Relaxed structures from a DFT study of the reaction N-H* + BCl3 → N-BCl2* + HCl (first ligand exchange) on Si(100)-(2×1), with one NH2 and one H on each dimer, and every NH2 on the same side of the row

They can include metastable forms, forms that only their symmetry keeps from distorting, and reference structures, such as a clean host or a free molecule. Many lattices were held, and may come from another functional. Learned potentials proposed many of the starting structures, and made any amorphous part.

A slab (1 B, 2 Cl, 27 H, 4 N and 56 Si atoms), relaxed in r2SCAN+rVV10 with the first 32 atoms held:
90
Lattice="10.8715 0 0 0 10.8715 0 0 0 25" pbc="T T F"
H 0.806 0.806 6.005
H 6.239 0.804 6
H 1.912 1.912 6.005
H 7.35 1.914 6
H 3.524 3.524 6.005
H 8.957 3.522 6
H 4.63 4.63 6.005
H 10.068 4.632 6
H 0.804 6.239 6
H 6.242 6.242 6.005
H 7.348 7.348 6.005
H 1.914 7.35 6
H 3.522 8.957 6
H 8.959 8.959 6.005
H 4.632 10.068 6
H 10.066 10.066 6.005
Si 0 0 6.928
Si 5.436 0 6.928
Si 2.718 2.718 6.928
Si 8.154 2.718 6.928
Si 0 5.436 6.928
Si 5.436 5.436 6.928
Si 2.718 8.154 6.928
Si 8.154 8.154 6.928
Si 4.077 1.359 8.287
Si 9.513 1.359 8.287
Si 1.359 4.077 8.287
Si 6.795 4.077 8.287
Si 4.077 6.795 8.287
Si 9.513 6.795 8.287
Si 1.359 9.513 8.287
Si 6.795 9.513 8.287
Si 8.128 0.023 9.641
Si 5.456 2.695 9.642
Si 10.849 2.742 9.644
Si 8.181 5.411 9.64
Si 2.695 5.456 9.642
Si 0.022 8.128 9.64
Si 5.413 8.179 9.643
Si 2.739 10.854 9.643
Si 1.361 1.365 10.924
Si 4.073 4.072 10.921
Si 6.801 6.794 10.909
Si 9.507 9.508 10.909
Si 6.792 1.36 11.08
Si 9.515 4.077 11.083
Si 1.357 6.79 11.077
Si 4.077 9.52 11.079
Si 5.452 5.425 12.218
Si 8.159 8.146 12.233
Si 0.001 10.86 12.219
Si 2.717 2.721 12.256
Si 5.436 0.005 12.485
Si 8.157 2.712 12.477
Si 0.009 5.427 12.487
Si 2.72 8.151 12.463
Si 9.581 1.261 13.708
Si 4.005 1.436 13.746
Si 6.727 4.148 13.721
Si 4.169 6.725 13.682
Si 9.441 6.857 13.723
Si 6.869 9.434 13.715
Si 1.285 9.579 13.706
Si 1.447 4.016 13.76
Si 2.213 0.48 14.942
Si 0.501 2.189 14.925
Si 7.636 5.951 14.927
Si 10.369 8.656 14.929
Si 4.929 3.243 14.951
Si 3.251 4.988 14.972
Si 5.914 7.669 14.952
Si 8.645 10.346 14.966
H 2.567 0.049 16.324
H 5.322 2.872 16.348
H 8.013 5.569 16.325
H 10.753 8.291 16.33
N 10.745 2.592 16.544
N 5.355 8.182 16.505
H 9.741 2.742 16.565
N 3.011 5.631 16.572
H 2.46 6.479 16.637
N 8.129 10.627 16.606
H 7.312 0.336 16.75
H 4.83 7.499 17.041
H 6.011 8.68 17.094
H 2.74 4.99 17.308
H 8.829 10.845 17.305
B 0.501 2.785 17.767
Cl 2.256 2.592 17.94
Cl 10.45 3.231 19.205

A slab (1 B, 2 Cl, 27 H, 4 N and 56 Si atoms), relaxed in r2SCAN+rVV10 with the first 32 atoms held:
90
Lattice="10.8715 0 0 0 10.8715 0 0 0 25" pbc="T T F"
H 0.806 0.806 6.005
H 6.239 0.804 6
H 1.912 1.912 6.005
H 7.35 1.914 6
H 3.524 3.524 6.005
H 8.957 3.522 6
H 4.63 4.63 6.005
H 10.068 4.632 6
H 0.804 6.239 6
H 6.242 6.242 6.005
H 7.348 7.348 6.005
H 1.914 7.35 6
H 3.522 8.957 6
H 8.959 8.959 6.005
H 4.632 10.068 6
H 10.066 10.066 6.005
Si 0 0 6.928
Si 5.436 0 6.928
Si 2.718 2.718 6.928
Si 8.154 2.718 6.928
Si 0 5.436 6.928
Si 5.436 5.436 6.928
Si 2.718 8.154 6.928
Si 8.154 8.154 6.928
Si 4.077 1.359 8.287
Si 9.513 1.359 8.287
Si 1.359 4.077 8.287
Si 6.795 4.077 8.287
Si 4.077 6.795 8.287
Si 9.513 6.795 8.287
Si 1.359 9.513 8.287
Si 6.795 9.513 8.287
Si 8.134 0.023 9.644
Si 5.463 2.695 9.639
Si 10.848 2.74 9.644
Si 8.178 5.407 9.639
Si 2.694 5.461 9.642
Si 0.023 8.134 9.642
Si 5.412 8.176 9.641
Si 2.733 10.851 9.643
Si 1.349 1.355 10.926
Si 4.082 4.08 10.908
Si 6.795 6.787 10.907
Si 9.517 9.517 10.922
Si 6.802 1.365 11.081
Si 9.51 4.071 11.083
Si 1.357 6.798 11.081
Si 4.071 9.512 11.074
Si 2.732 2.712 12.217
Si 5.441 5.432 12.232
Si 8.167 8.131 12.214
Si 10.864 0.002 12.264
Si 8.16 2.715 12.497
Si 0.001 5.429 12.474
Si 2.719 8.152 12.481
Si 5.439 10.869 12.459
Si 4.017 1.433 13.707
Si 1.46 4.009 13.698
Si 6.722 4.154 13.729
Si 4.159 6.724 13.718
Si 9.446 6.865 13.723
Si 6.875 9.425 13.67
Si 1.286 9.578 13.74
Si 9.572 1.277 13.774
Si 2.236 0.504 14.932
Si 0.535 2.226 14.928
Si 4.932 3.219 14.937
Si 7.642 5.952 14.938
Si 5.949 7.676 14.948
Si 10.347 8.669 14.941
Si 3.245 4.943 14.962
Si 8.592 10.358 14.974
H 2.662 0.144 16.318
H 5.291 2.843 16.338
H 8.014 5.581 16.34
H 10.722 8.271 16.336
N 0.167 2.872 16.546
N 7.887 10.743 16.504
H 0.069 3.882 16.568
N 2.96 5.438 16.605
N 5.644 8.232 16.577
H 5.005 9.016 16.657
H 2.411 6.272 16.771
H 7.271 10.024 16.876
H 8.478 0.236 17.24
H 5.363 7.52 17.242
H 2.741 4.734 17.299
B 10.834 2.253 17.772
Cl 0.066 0.491 17.931
Cl 10.464 3.197 19.217

A slab (1 B, 2 Cl, 27 H, 4 N and 56 Si atoms), relaxed in r2SCAN+rVV10 with the first 32 atoms held:
90
Lattice="10.8715 0 0 0 10.8715 0 0 0 25" pbc="T T F"
H 0.806 0.806 6.005
H 6.239 0.804 6
H 1.912 1.912 6.005
H 7.35 1.914 6
H 3.524 3.524 6.005
H 8.957 3.522 6
H 4.63 4.63 6.005
H 10.068 4.632 6
H 0.804 6.239 6
H 6.242 6.242 6.005
H 7.348 7.348 6.005
H 1.914 7.35 6
H 3.522 8.957 6
H 8.959 8.959 6.005
H 4.632 10.068 6
H 10.066 10.066 6.005
Si 0 0 6.928
Si 5.436 0 6.928
Si 2.718 2.718 6.928
Si 8.154 2.718 6.928
Si 0 5.436 6.928
Si 5.436 5.436 6.928
Si 2.718 8.154 6.928
Si 8.154 8.154 6.928
Si 4.077 1.359 8.287
Si 9.513 1.359 8.287
Si 1.359 4.077 8.287
Si 6.795 4.077 8.287
Si 4.077 6.795 8.287
Si 9.513 6.795 8.287
Si 1.359 9.513 8.287
Si 6.795 9.513 8.287
Si 8.129 0.023 9.638
Si 5.451 2.696 9.644
Si 10.85 2.744 9.645
Si 8.182 5.414 9.64
Si 2.694 5.454 9.643
Si 0.023 8.122 9.64
Si 5.414 8.179 9.643
Si 2.741 10.856 9.641
Si 1.368 1.371 10.922
Si 4.065 4.071 10.928
Si 6.803 6.797 10.91
Si 9.506 9.503 10.903
Si 6.795 1.362 11.075
Si 9.519 4.085 11.085
Si 1.353 6.78 11.083
Si 4.074 9.52 11.076
Si 5.452 5.425 12.213
Si 8.157 8.152 12.238
Si 0.011 10.852 12.199
Si 2.705 2.729 12.277
Si 5.44 0.004 12.476
Si 8.157 2.722 12.468
Si 0.007 5.425 12.512
Si 2.721 8.141 12.456
Si 9.6 1.271 13.669
Si 4.019 1.437 13.738
Si 6.726 4.151 13.721
Si 4.179 6.729 13.677
Si 9.435 6.871 13.736
Si 6.874 9.448 13.721
Si 1.286 9.569 13.694
Si 1.434 4.01 13.812
Si 2.232 0.466 14.912
Si 7.632 5.949 14.937
Si 10.362 8.678 14.937
Si 8.663 10.401 14.946
Si 0.505 2.142 14.95
Si 4.931 3.245 14.953
Si 3.259 5.001 14.977
Si 5.937 7.672 14.957
H 2.568 0.041 16.305
H 5.337 2.865 16.344
H 8.001 5.571 16.336
H 10.751 8.317 16.338
N 8.325 0.128 16.557
H 7.501 0.715 16.637
N 10.771 2.295 16.61
N 3.038 5.69 16.559
H 2.621 6.612 16.584
N 5.588 8.146 16.588
H 9.809 1.973 16.719
H 5.225 9.077 16.747
H 5.089 7.475 17.16
H 2.64 5.111 17.288
H 8.299 10.314 17.303
B 0.58 2.443 17.809
Cl 2.337 2.722 17.836
Cl 10.624 2.33 19.361

A slab (1 B, 2 Cl, 27 H, 4 N and 56 Si atoms), relaxed in r2SCAN+rVV10 with the first 32 atoms held:
90
Lattice="10.8715 0 0 0 10.8715 0 0 0 25" pbc="T T F"
H 0.806 0.806 6.006
H 6.239 0.804 6
H 1.912 1.912 6.006
H 7.35 1.914 6
H 3.524 3.524 6.006
H 8.957 3.522 6
H 4.63 4.63 6.006
H 10.068 4.632 6
H 0.804 6.239 6
H 6.242 6.242 6.006
H 7.348 7.348 6.006
H 1.914 7.35 6
H 3.522 8.957 6
H 8.959 8.959 6.006
H 4.632 10.068 6
H 10.066 10.066 6.006
Si 0 0 6.928
Si 5.436 0 6.928
Si 2.718 2.718 6.928
Si 8.154 2.718 6.928
Si 0 5.436 6.928
Si 5.436 5.436 6.928
Si 2.718 8.154 6.928
Si 8.154 8.154 6.928
Si 4.077 1.359 8.287
Si 9.513 1.359 8.287
Si 1.359 4.077 8.287
Si 6.795 4.077 8.287
Si 4.077 6.795 8.287
Si 9.513 6.795 8.287
Si 1.359 9.513 8.287
Si 6.795 9.513 8.287
Si 8.128 0.025 9.643
Si 5.454 2.697 9.644
Si 10.849 2.742 9.644
Si 8.181 5.412 9.64
Si 2.695 5.456 9.644
Si 0.024 8.127 9.64
Si 5.414 8.178 9.642
Si 2.738 10.855 9.644
Si 1.361 1.367 10.925
Si 4.073 4.074 10.926
Si 6.799 6.793 10.91
Si 9.51 9.507 10.907
Si 6.792 1.364 11.082
Si 9.515 4.076 11.083
Si 1.356 6.788 11.081
Si 4.077 9.518 11.076
Si 5.448 5.431 12.226
Si 8.163 8.143 12.228
Si 0.003 10.857 12.219
Si 2.715 2.723 12.26
Si 5.434 0.005 12.481
Si 8.154 2.721 12.482
Si 0.006 5.423 12.491
Si 2.726 8.147 12.463
Si 9.586 1.267 13.703
Si 4.008 1.436 13.745
Si 6.72 4.152 13.732
Si 4.174 6.733 13.699
Si 9.443 6.86 13.724
Si 6.88 9.442 13.702
Si 1.287 9.571 13.701
Si 1.449 4.02 13.768
Si 2.211 0.477 14.934
Si 0.499 2.19 14.93
Si 7.641 5.951 14.943
Si 10.364 8.664 14.92
Si 4.929 3.236 14.96
Si 3.26 4.983 14.98
Si 5.95 7.681 14.956
Si 8.641 10.375 14.957
H 2.574 0.042 16.315
H 8.017 5.574 16.342
H 10.752 8.293 16.318
H 5.317 2.868 16.355
N 10.721 2.577 16.543
H 9.718 2.735 16.549
N 8.072 10.851 16.525
N 3.032 5.592 16.592
N 5.635 8.224 16.584
H 2.509 6.454 16.687
H 5.063 9.058 16.663
H 7.471 10.181 16.994
H 8.739 0.359 17.185
H 5.267 7.52 17.217
H 2.758 4.941 17.317
B 0.461 2.747 17.778
Cl 2.215 2.561 17.963
Cl 10.39 3.15 19.215

A slab (1 B, 2 Cl, 27 H, 4 N and 56 Si atoms), relaxed in r2SCAN+rVV10 with the first 32 atoms held:
90
Lattice="10.8715 0 0 0 10.8715 0 0 0 25" pbc="T T F"
H 0.806 0.806 6.006
H 6.239 0.804 6
H 1.912 1.912 6.006
H 7.35 1.914 6
H 3.524 3.524 6.006
H 8.957 3.522 6
H 4.63 4.63 6.006
H 10.068 4.632 6
H 0.804 6.239 6
H 6.242 6.242 6.006
H 7.348 7.348 6.006
H 1.914 7.35 6
H 3.522 8.957 6
H 8.959 8.959 6.006
H 4.632 10.068 6
H 10.066 10.066 6.006
Si 0 0 6.928
Si 5.436 0 6.928
Si 2.718 2.718 6.928
Si 8.154 2.718 6.928
Si 0 5.436 6.928
Si 5.436 5.436 6.928
Si 2.718 8.154 6.928
Si 8.154 8.154 6.928
Si 4.077 1.359 8.287
Si 9.513 1.359 8.287
Si 1.359 4.077 8.287
Si 6.795 4.077 8.287
Si 4.077 6.795 8.287
Si 9.513 6.795 8.287
Si 1.359 9.513 8.287
Si 6.795 9.513 8.287
Si 8.129 0.022 9.642
Si 5.448 2.696 9.643
Si 10.852 2.743 9.643
Si 8.185 5.416 9.641
Si 2.692 5.458 9.645
Si 0.022 8.121 9.639
Si 5.415 8.177 9.641
Si 2.743 10.858 9.644
Si 1.369 1.375 10.925
Si 4.062 4.071 10.927
Si 6.807 6.8 10.91
Si 9.506 9.497 10.906
Si 6.786 1.359 11.075
Si 9.524 4.084 11.083
Si 1.351 6.787 11.087
Si 4.079 9.517 11.075
Si 5.459 5.421 12.203
Si 8.151 8.158 12.25
Si 0.019 10.843 12.194
Si 2.699 2.739 12.285
Si 8.156 2.718 12.455
Si 0.003 5.432 12.514
Si 2.722 8.15 12.462
Si 5.438 10.868 12.483
Si 9.599 1.264 13.641
Si 4.006 1.429 13.732
Si 6.725 4.138 13.71
Si 4.17 6.713 13.659
Si 9.43 6.865 13.741
Si 6.87 9.45 13.749
Si 1.292 9.577 13.71
Si 1.434 4.036 13.826
Si 2.202 0.503 14.933
Si 0.463 2.189 14.933
Si 4.933 3.227 14.93
Si 7.62 5.941 14.931
Si 5.916 7.636 14.939
Si 10.374 8.658 14.932
Si 8.699 10.387 14.941
Si 3.269 4.998 14.984
H 2.551 0.12 16.338
H 5.338 2.857 16.325
H 7.925 5.58 16.347
H 10.746 8.319 16.341
N 10.62 2.38 16.541
N 2.996 5.71 16.529
N 8.511 0.06 16.597
N 5.392 7.882 16.592
H 7.838 0.797 16.777
H 10.159 1.511 16.832
H 4.713 8.617 16.756
Cl 10.785 5.114 16.93
H 3.754 6.285 16.884
B 10.249 3.474 17.308
H 2.519 5.211 17.265
H 6.113 7.932 17.302
H 8.422 10.221 17.314
Cl 9.19 3.266 18.717
